Relaxed structures from a DFT study of the Si vacancy on Pd/Si-terminated Fe2P-type Pd2Si(11-21)

They can include metastable forms and reference structures, such as a clean host or a free molecule. Learned potentials proposed many of the starting structures, and made any amorphous part.

A slab (Pd72Si35), relaxed in r2SCAN with the first 42 atoms held:
107
Lattice="4.9981 14.5252 0 -8.5377 7.2626 0 0 0 23" pbc="T T F"
Si -1.527 6.855 6.5
Si -2.707 14.118 6.5
Si 4.651 14.117 6.5
Pd -7.298 8.72 6.57
Pd 0.06 8.72 6.57
Pd -1.12 15.982 6.57
Pd -5.493 10.842 7.006
Pd 1.865 10.842 7.006
Pd 0.685 18.105 7.006
Pd -1.606 4.472 7.059
Pd -3.866 6.394 7.059
Pd -2.786 11.734 7.059
Pd -5.046 13.657 7.059
Pd 2.312 13.657 7.059
Pd -3.966 18.997 7.059
Pd -1.467 1.68 7.435
Pd -6.644 6.084 7.435
Pd 0.713 6.084 7.435
Pd -2.647 8.942 7.435
Pd -0.466 13.347 7.435
Pd -3.827 16.205 7.435
Si 0.486 3.455 7.688
Si -5.206 8.296 7.688
Si 2.152 8.297 7.688
Si -0.694 10.717 7.688
Si 0.972 15.559 7.688
Si -1.874 17.98 7.688
Si -3.193 4.896 8.876
Pd -1.606 6.761 8.946
Si -4.373 12.159 8.876
Si 2.985 12.159 8.876
Pd -2.786 14.024 8.946
Pd 4.572 14.024 8.946
Pd -7.159 8.884 9.382
Pd 0.199 8.884 9.382
Pd -4.452 9.776 9.435
Pd 2.905 9.776 9.435
Pd -6.712 11.698 9.435
Pd 0.646 11.698 9.435
Pd -0.981 16.146 9.382
Pd 1.726 17.038 9.435
Pd -0.534 18.961 9.435
Pd -4.274 6.977 9.837
Pd -5.449 14.254 9.834
Si -1.148 1.554 9.92
Pd -0.961 4.135 9.887
Pd -2.134 11.393 9.912
Pd 1.901 14.246 9.853
Si -3.504 16.086 9.92
Pd -3.32 18.67 9.9
Si -6.831 6.355 9.975
Si 0.528 6.35 9.971
Si -2.346 8.808 9.951
Si -0.668 13.601 9.984
Si -6.106 10.135 11.267
Si 1.221 10.139 11.255
Pd -4.561 11.998 11.311
Si 0.057 17.396 11.25
Pd -3.378 4.748 11.38
Pd 2.794 11.996 11.367
Pd 0.103 2.276 11.818
Pd -1.362 6.663 11.763
Pd -6.127 7.766 11.783
Pd 1.233 7.751 11.787
Pd -1.065 9.512 11.825
Pd -2.562 13.891 11.778
Pd 0.032 15.008 11.802
Pd -2.243 16.79 11.826
Pd -3.733 21.185 11.771
Pd 1.135 4.887 12.115
Pd -3.805 9.387 12.141
Pd -0.106 12.132 12.115
Pd -5 16.602 12.067
Pd 2.351 16.589 12.063
Pd -1.248 19.404 12.115
Si -3.84 6.915 12.397
Si -5.059 14.115 12.382
Si 2.287 14.102 12.418
Si -1.258 4.283 12.567
Si -3.628 18.822 12.579
Si -2.55 11.478 12.676
Pd -5.993 10.058 13.663
Pd 1.4 10.054 13.732
Pd 0.212 17.319 13.714
Si -7.537 8.194 13.831
Si -0.204 8.17 13.8
Si -1.383 15.455 13.843
Pd -4.438 12.465 14.039
Pd -2.525 7.864 14.122
Pd -3.74 15.194 14.113
Pd 3.624 15.154 14.118
Pd -3.202 5.062 14.192
Pd 2.949 12.358 14.186
Pd -0.455 5.861 14.29
Pd -5.274 7.182 14.308
Pd 2.052 7.222 14.348
Pd -1.652 13.149 14.303
Pd -2.833 20.406 14.304
Si -2.472 2.738 14.446
Pd -1.259 10.39 14.397
Pd 0.887 14.482 14.366
Si -4.833 17.294 14.449
Pd -0.098 3.108 14.46
Si 0.512 12.151 14.542
Pd -2.448 17.658 14.457
Si -5.643 4.886 14.553
Si -6.808 12.13 14.569

A slab (Pd72Si35), relaxed in r2SCAN with the first 42 atoms held:
107
Lattice="4.9981 14.5252 0 -8.5377 7.2626 0 0 0 23" pbc="T T F"
Si -1.527 6.855 6.5
Si -2.707 14.118 6.5
Si 4.651 14.117 6.5
Pd -7.298 8.72 6.57
Pd 0.06 8.72 6.57
Pd -1.12 15.982 6.57
Pd -5.493 10.842 7.006
Pd 1.865 10.842 7.006
Pd 0.685 18.105 7.006
Pd -1.606 4.472 7.059
Pd -3.866 6.394 7.059
Pd -2.786 11.734 7.059
Pd -5.046 13.657 7.059
Pd 2.312 13.657 7.059
Pd -3.966 18.997 7.059
Pd -1.467 1.68 7.435
Pd -6.644 6.084 7.435
Pd 0.713 6.084 7.435
Pd -2.647 8.942 7.435
Pd -0.466 13.347 7.435
Pd -3.827 16.205 7.435
Si 0.486 3.455 7.688
Si -5.206 8.296 7.688
Si 2.152 8.297 7.688
Si -0.694 10.717 7.688
Si 0.972 15.559 7.688
Si -1.874 17.98 7.688
Si -3.193 4.896 8.876
Pd -1.606 6.761 8.946
Si -4.373 12.159 8.876
Si 2.985 12.159 8.876
Pd -2.786 14.024 8.946
Pd 4.572 14.024 8.946
Pd -7.159 8.884 9.382
Pd 0.199 8.884 9.382
Pd -4.452 9.776 9.435
Pd 2.905 9.776 9.435
Pd -6.712 11.698 9.435
Pd 0.646 11.698 9.435
Pd -0.981 16.146 9.382
Pd 1.726 17.038 9.435
Pd -0.534 18.961 9.435
Pd -0.966 4.161 9.833
Pd -2.132 11.429 9.831
Si -6.82 6.377 9.922
Pd -4.302 6.977 9.887
Si -0.635 13.645 9.922
Pd -5.485 14.245 9.914
Pd 1.885 14.242 9.9
Pd -3.319 18.684 9.851
Si -1.168 1.539 9.973
Si 0.532 6.357 9.952
Si -2.353 8.802 9.97
Si -3.543 16.047 9.983
Si -6.09 10.123 11.269
Si 1.277 10.093 11.255
Pd -4.5 11.947 11.31
Si 0.088 17.371 11.251
Pd -3.307 4.691 11.38
Pd 2.855 11.946 11.368
Pd 0.112 2.461 11.782
Pd -1.745 6.989 11.763
Pd -6.307 7.728 11.818
Pd 1.023 7.735 11.825
Pd -1.082 9.722 11.785
Pd -2.956 14.225 11.778
Pd 4.431 14.242 11.768
Pd -0.141 15.004 11.827
Pd -2.265 16.962 11.8
Pd 1.343 5.01 12.145
Pd -3.893 9.167 12.114
Pd 0.114 12.251 12.067
Pd -5.083 16.368 12.116
Pd 2.28 16.409 12.115
Pd -1.076 19.504 12.062
Si -1.094 4.583 12.392
Si -2.332 11.794 12.379
Si -3.523 19.043 12.415
Si -4.11 6.707 12.569
Si 2.084 13.966 12.578
Si -5.338 13.851 12.675
Pd -6.189 10.219 13.665
Pd 1.159 10.256 13.733
Pd -0.016 17.511 13.715
Si -7.781 8.398 13.829
Si -0.445 8.372 13.796
Si -1.6 15.637 13.841
Pd -4.063 12.145 14.036
Pd -0.371 6.032 14.119
Pd -1.48 13.269 14.109
Pd -2.701 20.531 14.112
Pd -3.032 4.918 14.193
Pd 3.183 12.159 14.186
Pd -0.609 3.208 14.302
Pd -2.683 7.753 14.292
Pd -1.746 10.444 14.343
Pd -3.834 15.006 14.303
Pd 3.518 15.002 14.305
Si -5.442 5.261 14.446
Pd 1.918 7.687 14.398
Si 0.77 12.53 14.447
Pd -2.926 17.723 14.362
Pd -5.457 7.662 14.465
Pd 0.744 14.94 14.463
Si -5.167 16.981 14.543
Si -2.815 2.476 14.556
Si -4.016 9.749 14.571

A slab (Pd72Si35), relaxed in r2SCAN with the first 42 atoms held:
107
Lattice="4.9981 14.5252 0 -8.5377 7.2626 0 0 0 23" pbc="T T F"
Si -1.527 6.855 6.5
Si -2.707 14.118 6.5
Si 4.651 14.117 6.5
Pd -7.298 8.72 6.57
Pd 0.06 8.72 6.57
Pd -1.12 15.982 6.57
Pd -5.493 10.842 7.006
Pd 1.865 10.842 7.006
Pd 0.685 18.105 7.006
Pd -1.606 4.472 7.059
Pd -3.866 6.394 7.059
Pd -2.786 11.734 7.059
Pd -5.046 13.657 7.059
Pd 2.312 13.657 7.059
Pd -3.966 18.997 7.059
Pd -1.467 1.68 7.435
Pd -6.644 6.084 7.435
Pd 0.713 6.084 7.435
Pd -2.647 8.942 7.435
Pd -0.466 13.347 7.435
Pd -3.827 16.205 7.435
Si 0.486 3.455 7.688
Si -5.206 8.296 7.688
Si 2.152 8.297 7.688
Si -0.694 10.717 7.688
Si 0.972 15.559 7.688
Si -1.874 17.98 7.688
Si -3.193 4.896 8.876
Pd -1.606 6.761 8.946
Si -4.373 12.159 8.876
Si 2.985 12.159 8.876
Pd -2.786 14.024 8.946
Pd 4.572 14.024 8.946
Pd -7.159 8.884 9.382
Pd 0.199 8.884 9.382
Pd -4.452 9.776 9.435
Pd 2.905 9.776 9.435
Pd -6.712 11.698 9.435
Pd 0.646 11.698 9.435
Pd -0.981 16.146 9.382
Pd 1.726 17.038 9.435
Pd -0.534 18.961 9.435
Pd -0.964 4.136 9.898
Pd -4.273 6.982 9.858
Si -2.326 8.823 9.923
Pd -2.146 11.403 9.909
Pd -5.451 14.24 9.867
Pd 1.893 14.24 9.856
Si -3.513 16.07 9.943
Pd -3.321 18.64 9.886
Si -1.139 1.549 9.958
Si -6.823 6.373 9.982
Si 0.53 6.358 9.979
Si -0.654 13.618 9.981
Si 1.232 10.117 11.244
Si 0.051 17.369 11.242
Si -6.15 10.076 11.287
Pd -3.391 4.722 11.364
Pd -4.576 11.972 11.379
Pd 2.791 11.985 11.389
Pd -2.587 13.926 11.742
Pd -3.746 21.151 11.697
Pd -1.385 6.619 11.763
Pd -6.151 7.717 11.841
Pd 1.212 7.748 11.826
Pd -1.065 9.527 11.837
Pd 0.033 14.999 11.835
Pd -2.242 16.798 11.848
Pd 0.117 2.241 11.855
Pd 2.345 16.578 12.037
Pd 1.11 4.884 12.097
Pd -3.83 9.295 12.062
Pd -0.054 12.147 12.089
Pd -5.003 16.577 12.061
Pd -1.229 19.407 12.064
Si -3.863 6.837 12.421
Si -5.042 14.097 12.436
Si 2.332 14.121 12.433
Si -1.251 4.269 12.535
Si -2.438 11.588 12.565
Si -3.598 18.851 12.57
Pd -5.96 10.174 13.708
Pd 1.429 10.196 13.714
Pd 0.249 17.452 13.713
Si -0.117 8.338 13.915
Si -1.299 15.602 13.915
Pd 3.808 15.197 13.98
Pd -3.016 5.101 14.149
Pd -2.442 7.966 14.097
Pd -3.641 15.227 14.092
Pd -4.254 12.394 14.21
Pd 3.118 12.414 14.182
Pd -1.488 13.282 14.233
Pd -2.684 20.554 14.152
Pd -0.312 6.042 14.277
Si -2.462 2.629 14.433
Pd -0.16 3.317 14.411
Si -5.535 5.083 14.424
Pd -5.098 7.388 14.363
Pd 2.18 7.407 14.391
Si -3.67 10 14.423
Pd -1.282 10.512 14.435
Pd 1.034 14.725 14.408
Si -4.816 17.26 14.447
Si -6.7 12.306 14.473
Si 0.662 12.343 14.477
Pd -2.44 17.785 14.456

A slab (Pd72Si35), relaxed in r2SCAN with the first 42 atoms held:
107
Lattice="4.9981 14.5252 0 -8.5377 7.2626 0 0 0 23" pbc="T T F"
Si -1.527 6.855 6.5
Si -2.707 14.118 6.5
Si 4.651 14.117 6.5
Pd -7.298 8.72 6.57
Pd 0.06 8.72 6.57
Pd -1.12 15.982 6.57
Pd -5.493 10.842 7.006
Pd 1.865 10.842 7.006
Pd 0.685 18.105 7.006
Pd -1.606 4.472 7.059
Pd -3.866 6.394 7.059
Pd -2.786 11.734 7.059
Pd -5.046 13.657 7.059
Pd 2.312 13.657 7.059
Pd -3.966 18.997 7.059
Pd -1.467 1.68 7.435
Pd -6.644 6.084 7.435
Pd 0.713 6.084 7.435
Pd -2.647 8.942 7.435
Pd -0.466 13.347 7.435
Pd -3.827 16.205 7.435
Si 0.486 3.455 7.688
Si -5.206 8.296 7.688
Si 2.152 8.297 7.688
Si -0.694 10.717 7.688
Si 0.972 15.559 7.688
Si -1.874 17.98 7.688
Si -3.193 4.896 8.876
Pd -1.606 6.761 8.946
Si -4.373 12.159 8.876
Si 2.985 12.159 8.876
Pd -2.786 14.024 8.946
Pd 4.572 14.024 8.946
Pd -7.159 8.884 9.382
Pd 0.199 8.884 9.382
Pd -4.452 9.776 9.435
Pd 2.905 9.776 9.435
Pd -6.712 11.698 9.435
Pd 0.646 11.698 9.435
Pd -0.981 16.146 9.382
Pd 1.726 17.038 9.435
Pd -0.534 18.961 9.435
Pd -4.317 6.973 9.838
Pd -2.118 11.354 9.816
Si -1.154 1.542 9.946
Pd -0.963 4.153 9.879
Si 0.538 6.363 9.927
Pd -5.43 14.231 9.882
Pd 1.899 14.24 9.862
Si -3.499 16.085 9.921
Pd -3.316 18.672 9.904
Si -6.844 6.348 9.971
Si -2.33 8.798 10.004
Si -0.689 13.584 10.012
Si -6.099 10.108 11.24
Si 1.226 10.138 11.241
Si 0.069 17.386 11.244
Pd -3.358 4.733 11.358
Pd -4.511 11.923 11.37
Pd 2.812 11.969 11.375
Pd 0.1 2.334 11.819
Pd -6.223 7.737 11.82
Pd 1.155 7.746 11.766
Pd -2.536 13.802 11.82
Pd 4.695 13.998 11.758
Pd 0.024 15.017 11.808
Pd -2.234 16.794 11.828
Pd -1.692 6.957 11.908
Pd -1.075 9.68 11.879
Pd -3.804 9.128 12.014
Pd -4.983 16.522 12.027
Pd 1.13 4.938 12.055
Pd -0.012 12.203 12.143
Pd 2.35 16.563 12.063
Pd -1.193 19.414 12.09
Si -5.059 14.084 12.384
Si 2.258 14.079 12.442
Si -1.235 4.404 12.505
Si -4.031 6.784 12.491
Si -3.591 18.871 12.541
Si -2.593 11.387 12.919
Pd -6.075 10.152 13.621
Pd 1.508 10.138 13.659
Pd 0.219 17.388 13.711
Si -0.204 8.3 13.765
Si -7.569 8.311 13.872
Si -1.348 15.487 13.856
Pd -3.117 5.122 14.135
Pd -4.459 12.534 14.134
Pd -3.679 15.216 14.098
Pd 3.644 15.201 14.142
Pd -0.421 6.008 14.189
Pd 3.049 12.418 14.187
Pd -2.743 20.495 14.22
Pd 2.086 7.347 14.314
Si -2.508 2.726 14.435
Pd -0.18 3.24 14.444
Pd -5.25 7.417 14.398
Pd -1.596 13.161 14.361
Pd 0.913 14.583 14.395
Si -4.776 17.305 14.396
Pd -2.426 17.737 14.429
Si -5.563 5.029 14.505
Si 1.706 4.988 14.539
Pd -3.568 9.923 14.55
Pd -0.992 10.431 14.568
Si 0.627 12.235 14.554

A slab (Pd72Si35), relaxed in r2SCAN with the first 42 atoms held:
107
Lattice="4.9981 14.5252 0 -8.5377 7.2626 0 0 0 23" pbc="T T F"
Si -1.527 6.855 6.5
Si -2.707 14.118 6.5
Si 4.651 14.117 6.5
Pd -7.298 8.72 6.57
Pd 0.06 8.72 6.57
Pd -1.12 15.982 6.57
Pd -5.493 10.842 7.006
Pd 1.865 10.842 7.006
Pd 0.685 18.105 7.006
Pd -1.606 4.472 7.059
Pd -3.866 6.394 7.059
Pd -2.786 11.734 7.059
Pd -5.046 13.657 7.059
Pd 2.312 13.657 7.059
Pd -3.966 18.997 7.059
Pd -1.467 1.68 7.435
Pd -6.644 6.084 7.435
Pd 0.713 6.084 7.435
Pd -2.647 8.942 7.435
Pd -0.466 13.347 7.435
Pd -3.827 16.205 7.435
Si 0.486 3.455 7.688
Si -5.206 8.296 7.688
Si 2.152 8.297 7.688
Si -0.694 10.717 7.688
Si 0.972 15.559 7.688
Si -1.874 17.98 7.688
Si -3.193 4.896 8.876
Pd -1.606 6.761 8.946
Si -4.373 12.159 8.876
Si 2.985 12.159 8.876
Pd -2.786 14.024 8.946
Pd 4.572 14.024 8.946
Pd -7.159 8.884 9.382
Pd 0.199 8.884 9.382
Pd -4.452 9.776 9.435
Pd 2.905 9.776 9.435
Pd -6.712 11.698 9.435
Pd 0.646 11.698 9.435
Pd -0.981 16.146 9.382
Pd 1.726 17.038 9.435
Pd -0.534 18.961 9.435
Pd 1.802 14.223 9.811
Pd -0.959 4.158 9.881
Si 0.529 6.371 9.946
Pd -4.309 6.973 9.89
Pd -2.143 11.412 9.866
Pd -5.48 14.237 9.902
Pd -3.312 18.691 9.863
Si -1.122 1.583 9.986
Si -6.834 6.369 9.967
Si -2.33 8.813 9.967
Si -0.687 13.61 9.956
Si -3.514 16.073 9.973
Si 1.245 10.092 11.246
Si -6.155 10.092 11.284
Si 0.088 17.353 11.271
Pd -3.323 4.66 11.363
Pd -4.523 11.929 11.377
Pd 2.863 11.918 11.365
Pd -2.904 14.185 11.731
Pd -1.706 6.913 11.774
Pd -6.363 7.748 11.85
Pd 1.075 7.754 11.843
Pd -1.084 9.677 11.844
Pd 4.344 14.258 11.768
Pd -2.269 16.957 11.836
Pd 0.068 2.472 11.912
Pd -0.189 15.007 11.86
Pd 0.07 12.203 12.046
Pd 2.336 16.263 11.992
Pd 1.233 4.984 12.074
Pd -3.864 9.148 12.068
Pd -5.04 16.457 12.069
Pd -1.079 19.488 12.054
Si 1.926 13.91 12.311
Si -4.136 6.763 12.408
Si -1.188 4.526 12.504
Si -2.348 11.802 12.471
Si -5.201 14.039 12.511
Si -3.499 19.046 12.46
Pd 1.463 10.329 13.713
Pd -5.849 10.405 13.687
Pd 0.348 17.56 13.672
Si -0.152 8.468 13.95
Si 3.621 15.142 13.99
Si -1.259 15.834 14.027
Pd -2.705 20.702 13.986
Pd -3.161 5.453 14.098
Pd 3.093 12.657 14.126
Pd -1.411 13.486 14.072
Pd -1.744 3.034 14.221
Pd -0.261 6.058 14.15
Pd -2.428 8.094 14.235
Pd -4.092 12.526 14.175
Pd -3.603 15.394 14.191
Si -4.754 17.452 14.332
Pd -5.191 7.603 14.366
Pd 2.149 7.653 14.429
Pd -7.874 8.818 14.434
Si -3.626 10.101 14.386
Pd -1.279 10.688 14.421
Si -6.54 12.56 14.395
Pd 1.175 14.817 14.382
Pd -2.377 17.965 14.437
Si -5.534 5.202 14.477
Si 0.648 12.445 14.524

A slab (Pd72Si35), relaxed in r2SCAN with the first 42 atoms held:
107
Lattice="4.9981 14.5252 0 -8.5377 7.2626 0 0 0 23" pbc="T T F"
Si -1.527 6.855 6.5
Si -2.707 14.118 6.5
Si 4.651 14.117 6.5
Pd -7.298 8.72 6.57
Pd 0.06 8.72 6.57
Pd -1.12 15.982 6.57
Pd -5.493 10.842 7.006
Pd 1.865 10.842 7.006
Pd 0.685 18.105 7.006
Pd -1.606 4.472 7.059
Pd -3.866 6.394 7.059
Pd -2.786 11.734 7.059
Pd -5.046 13.657 7.059
Pd 2.312 13.657 7.059
Pd -3.966 18.997 7.059
Pd -1.467 1.68 7.435
Pd -6.644 6.084 7.435
Pd 0.713 6.084 7.435
Pd -2.647 8.942 7.435
Pd -0.466 13.347 7.435
Pd -3.827 16.205 7.435
Si 0.486 3.455 7.688
Si -5.206 8.296 7.688
Si 2.152 8.297 7.688
Si -0.694 10.717 7.688
Si 0.972 15.559 7.688
Si -1.874 17.98 7.688
Si -3.193 4.896 8.876
Pd -1.606 6.761 8.946
Si -4.373 12.159 8.876
Si 2.985 12.159 8.876
Pd -2.786 14.024 8.946
Pd 4.572 14.024 8.946
Pd -7.159 8.884 9.382
Pd 0.199 8.884 9.382
Pd -4.452 9.776 9.435
Pd 2.905 9.776 9.435
Pd -6.712 11.698 9.435
Pd 0.646 11.698 9.435
Pd -0.981 16.146 9.382
Pd 1.726 17.038 9.435
Pd -0.534 18.961 9.435
Pd -0.964 4.058 9.807
Pd -4.272 6.99 9.863
Pd -2.143 11.388 9.888
Pd -5.456 14.246 9.882
Pd 1.89 14.24 9.864
Si -3.513 16.07 9.944
Pd -3.324 18.663 9.9
Si -1.171 1.504 9.956
Si -6.827 6.37 9.974
Si 0.563 6.409 9.985
Si -2.336 8.8 9.968
Si -0.645 13.638 9.968
Si 0.046 17.372 11.246
Si -6.139 10.131 11.271
Si 1.231 10.069 11.285
Pd -3.412 4.74 11.365
Pd -4.586 11.993 11.362
Pd 2.78 11.976 11.376
Pd 4.742 13.942 11.731
Pd -1.342 6.579 11.771
Pd -6.152 7.74 11.835
Pd -2.625 13.955 11.775
Pd 0.008 15.007 11.843
Pd -2.236 16.831 11.841
Pd 0.129 2.222 11.861
Pd 1.249 7.727 11.909
Pd -1.05 9.488 11.851
Pd 0.961 4.915 11.991
Pd 2.317 16.554 12.048
Pd -3.846 9.325 12.055
Pd -0.072 12.177 12.067
Pd -4.996 16.546 12.077
Pd -1.204 19.449 12.067
Si -1.295 4.133 12.309
Si -2.381 11.528 12.406
Si -3.89 6.868 12.459
Si -5.06 14.081 12.503
Si 2.306 14.104 12.471
Si -3.565 18.91 12.508
Pd -5.979 10.425 13.672
Pd 1.487 10.422 13.689
Pd 0.241 17.628 13.713
Si -1.339 15.736 13.949
Si -0.348 5.998 13.989
Pd -2.388 7.92 13.99
Si -7.425 8.56 14.026
Pd -2.72 5.088 14.125
Pd -3.829 12.284 14.096
Pd 3.817 15.297 14.077
Pd 3.298 12.499 14.174
Pd -6.443 13.295 14.221
Pd -1.34 13.429 14.233
Pd -3.7 15.242 14.154
Pd -2.484 20.701 14.185
Si -5.263 5.375 14.326
Pd -0.281 3.533 14.382
Pd -5.142 7.802 14.439
Pd 0.247 8.166 14.43
Pd -1.384 10.623 14.364
Si 0.833 12.57 14.384
Pd 1.034 14.98 14.425
Si -4.814 17.351 14.396
Pd -2.513 17.875 14.423
Si -2.539 2.638 14.523
Si -3.7 9.903 14.479

A slab (Pd72Si35), relaxed in r2SCAN with the first 42 atoms held:
107
Lattice="4.9981 14.5252 0 -8.5377 7.2626 0 0 0 23" pbc="T T F"
Si -1.527 6.855 6.5
Si -2.707 14.118 6.5
Si 4.651 14.117 6.5
Pd -7.298 8.72 6.57
Pd 0.06 8.72 6.57
Pd -1.12 15.982 6.57
Pd -5.493 10.842 7.006
Pd 1.865 10.842 7.006
Pd 0.685 18.105 7.006
Pd -1.606 4.472 7.059
Pd -3.866 6.394 7.059
Pd -2.786 11.734 7.059
Pd -5.046 13.657 7.059
Pd 2.312 13.657 7.059
Pd -3.966 18.997 7.059
Pd -1.467 1.68 7.435
Pd -6.644 6.084 7.435
Pd 0.713 6.084 7.435
Pd -2.647 8.942 7.435
Pd -0.466 13.347 7.435
Pd -3.827 16.205 7.435
Si 0.486 3.455 7.688
Si -5.206 8.296 7.688
Si 2.152 8.297 7.688
Si -0.694 10.717 7.688
Si 0.972 15.559 7.688
Si -1.874 17.98 7.688
Si -3.193 4.896 8.876
Pd -1.606 6.761 8.946
Si -4.373 12.159 8.876
Si 2.985 12.159 8.876
Pd -2.786 14.024 8.946
Pd 4.572 14.024 8.946
Pd -7.159 8.884 9.382
Pd 0.199 8.884 9.382
Pd -4.452 9.776 9.435
Pd 2.905 9.776 9.435
Pd -6.712 11.698 9.435
Pd 0.646 11.698 9.435
Pd -0.981 16.146 9.382
Pd 1.726 17.038 9.435
Pd -0.534 18.961 9.435
Pd -0.967 4.06 9.822
Pd -4.266 6.986 9.861
Pd -2.162 11.4 9.888
Pd 1.9 14.239 9.865
Pd -5.51 14.253 9.873
Pd -3.319 18.629 9.872
Si -1.167 1.509 9.955
Si -6.816 6.378 9.984
Si 0.57 6.42 10.002
Si -2.324 8.809 9.958
Si -0.655 13.641 9.984
Si -3.549 16.025 9.98
Si 0.038 17.376 11.241
Si 1.236 10.036 11.277
Si -6.124 10.129 11.254
Pd -3.42 4.734 11.381
Pd -4.616 12.032 11.4
Pd 2.779 11.959 11.369
Pd -1.331 6.543 11.726
Pd -2.578 13.912 11.742
Pd -3.74 21.14 11.738
Pd -1.044 9.517 11.831
Pd 0.04 15.026 11.842
Pd -2.246 16.797 11.843
Pd 0.149 2.199 11.86
Pd -6.108 7.74 11.855
Pd 0.99 4.894 11.964
Pd 1.186 7.692 12.031
Pd -3.804 9.33 12.048
Pd -0.09 12.212 12.045
Pd 2.344 16.555 12.039
Pd -5.016 16.459 12.073
Pd -1.246 19.432 12.061
Si -1.275 4.127 12.334
Si -2.401 11.542 12.413
Si -3.798 6.9 12.455
Si 2.348 14.094 12.463
Si -3.593 18.825 12.47
Si -5.274 13.925 12.855
Pd 1.412 10.464 13.629
Pd -5.926 10.309 13.656
Pd 0.259 17.646 13.706
Pd -2.203 7.913 13.941
Si -0.393 6.139 13.98
Si -7.399 8.514 14.031
Si -1.268 15.758 13.951
Pd -2.701 5.098 14.139
Pd -3.861 12.322 14.123
Pd -3.559 15.223 14.113
Pd 3.834 15.26 14.057
Pd 3.372 12.42 14.172
Pd -1.297 13.449 14.248
Pd -2.45 20.694 14.226
Si -5.241 5.367 14.291
Si 0.893 12.628 14.32
Pd -0.266 3.479 14.382
Pd -5.035 7.755 14.443
Pd -1.396 10.697 14.354
Pd 1.064 15.026 14.425
Pd -2.557 17.881 14.405
Si -2.515 2.633 14.513
Pd 1.799 5.521 14.463
Si -3.642 9.883 14.474
Si -4.862 17.267 14.455
Pd 2.275 8.108 14.603

A slab (Pd72Si35), relaxed in r2SCAN with the first 42 atoms held:
107
Lattice="4.9981 14.5252 0 -8.5377 7.2626 0 0 0 23" pbc="T T F"
Si -1.527 6.855 6.5
Si -2.707 14.118 6.5
Si 4.651 14.117 6.5
Pd -7.298 8.72 6.57
Pd 0.06 8.72 6.57
Pd -1.12 15.982 6.57
Pd -5.493 10.842 7.006
Pd 1.865 10.842 7.006
Pd 0.685 18.105 7.006
Pd -1.606 4.472 7.059
Pd -3.866 6.394 7.059
Pd -2.786 11.734 7.059
Pd -5.046 13.657 7.059
Pd 2.312 13.657 7.059
Pd -3.966 18.997 7.059
Pd -1.467 1.68 7.435
Pd -6.644 6.084 7.435
Pd 0.713 6.084 7.435
Pd -2.647 8.942 7.435
Pd -0.466 13.347 7.435
Pd -3.827 16.205 7.435
Si 0.486 3.455 7.688
Si -5.206 8.296 7.688
Si 2.152 8.297 7.688
Si -0.694 10.717 7.688
Si 0.972 15.559 7.688
Si -1.874 17.98 7.688
Si -3.193 4.896 8.876
Pd -1.606 6.761 8.946
Si -4.373 12.159 8.876
Si 2.985 12.159 8.876
Pd -2.786 14.024 8.946
Pd 4.572 14.024 8.946
Pd -7.159 8.884 9.382
Pd 0.199 8.884 9.382
Pd -4.452 9.776 9.435
Pd 2.905 9.776 9.435
Pd -6.712 11.698 9.435
Pd 0.646 11.698 9.435
Pd -0.981 16.146 9.382
Pd 1.726 17.038 9.435
Pd -0.534 18.961 9.435
Pd -4.374 6.959 9.825
Pd -0.958 4.174 9.863
Pd -2.122 11.367 9.867
Pd -5.475 14.219 9.889
Pd 1.845 14.236 9.874
Pd -3.326 18.686 9.866
Si -1.149 1.559 9.982
Si -6.862 6.352 9.956
Si 0.531 6.381 9.956
Si -2.292 8.853 10.003
Si -0.69 13.59 9.982
Si -3.505 16.068 9.981
Si 0.071 17.347 11.241
Si -6.094 10.104 11.254
Si 1.17 10.091 11.276
Pd -3.32 4.647 11.38
Pd -4.457 11.899 11.4
Pd 2.819 11.924 11.37
Pd -1.872 6.998 11.727
Pd -2.937 14.219 11.739
Pd 4.386 14.226 11.737
Pd 1.023 7.757 11.83
Pd -0.137 15 11.844
Pd -2.249 16.974 11.84
Pd 0.083 2.473 11.855
Pd -6.391 7.761 11.859
Pd 1.279 5.002 12.048
Pd -3.866 9.029 11.969
Pd -1.135 9.664 12.031
Pd -5.006 16.398 12.046
Pd -1.113 19.492 12.039
Pd -0.027 12.21 12.072
Pd 2.306 16.413 12.062
Si -4.261 6.667 12.337
Si -5.299 14.008 12.412
Si -1.124 4.614 12.456
Si 2.08 13.999 12.473
Si -3.545 19.101 12.465
Si -2.492 11.542 12.862
Pd 1.562 10.331 13.629
Pd -5.953 10.326 13.657
Pd 0.297 17.607 13.706
Pd -0.379 6.354 13.938
Si -2.419 7.856 13.984
Si -7.49 8.584 14.03
Si -1.323 15.797 13.95
Pd -3.079 5.41 14.14
Pd -4.301 12.688 14.123
Pd -1.485 13.449 14.108
Pd -2.632 20.754 14.055
Pd 3.173 12.583 14.174
Pd 3.739 15.422 14.229
Si -2.407 2.944 14.299
Pd -3.597 15.399 14.251
Si -4.757 17.431 14.324
Pd -0.081 3.533 14.44
Pd -5.063 7.554 14.384
Pd 2.241 7.596 14.355
Pd 0.978 14.867 14.409
Pd -2.418 17.982 14.421
Si -5.54 5.199 14.515
Si 1.795 5.249 14.474
Pd -3.382 9.919 14.473
Si 0.741 12.492 14.455
Pd -0.902 10.803 14.601
